Relaxed crystal structures

Cu9Au5 (R-3m), relaxed in r2SCAN:
{"group": "R-3m", "cell": {"a": 4.796, "c": 29.367}, "sites": [["Cu", "3a", 0, 0, 0], ["Cu", "6c", 0, 0, 0.1385], ["Cu", "18h", 0.1652, 0.8348, 0.5972], ["Au", "3b", 0, 0, 0.5], ["Au", "6c", 0, 0, 0.2228], ["Au", "6c", 0, 0, 0.3204]]}

Cu9Au5 (C2/m), relaxed in r2SCAN:
{"group": "C2/m", "cell": {"a": 22.578, "b": 3.842, "c": 5.332, "beta": 123.9}, "sites": [["Au", "2a", 0, 0, 0], ["Cu", "4i", 0.5676, 0, -0.0919], ["Au", "4i", 0.1378, 0, -0.1786], ["Au", "4i", 0.7134, 0, 0.2743], ["Cu", "2c", 0, 0, 0.5], ["Cu", "4i", 0.1399, 0, 0.3371], ["Cu", "4i", 0.289, 0, 0.2307], ["Cu", "4i", 0.4298, 0, 0.5864]]}
